Relaxed surfaces of PtAu5Nb7Pd14 (Cm)

Miller indices refer to the conventional cell with roughly a = 4.9 Å, b = 8.5 Å, c = 20.8 Å, beta = 91.3°. A slab's termination, or an adsorbate's site, needn't be the most stable one. Unless it was free, the lattice is the bulk crystal's, which may come from another functional.

A (001) slab (5 Au, 7 Nb, 14 Pd and 1 Pt atoms), relaxed in r2SCAN with the first 15 atoms held:
27
Lattice="4.8704 0 0 2.4352 4.2288 0 0 0 33.2262" pbc="T T F"
Pd 3.141 1.391 12.011
Pd 5.576 2.838 12.011
Nb 0.701 0 12.071
Nb 3.942 0 14.32
Pd 1.503 1.408 14.316
Pd 3.938 2.82 14.316
Nb 2.289 0 16.596
Pd 4.719 1.406 16.607
Pd 2.284 2.823 16.607
Nb 0.582 0 18.905
Pd 3.029 1.406 18.888
Pd 5.465 2.823 18.888
Nb 3.832 0 21.159
Pd 1.394 1.402 21.19
Pd 3.83 2.827 21.19
Au 1.633 1.405 7.337
Au 4.068 2.824 7.337
Pt 4.015 0 7.52
Nb 2.635 0 9.681
Pd 5.004 1.399 9.798
Pd 2.568 2.83 9.798
Pd 4.526 1.408 23.418
Pd 2.091 2.821 23.418
Nb 2.053 0 23.46
Au 0.462 0 25.818
Au 2.872 1.398 25.843
Au 5.308 2.831 25.843
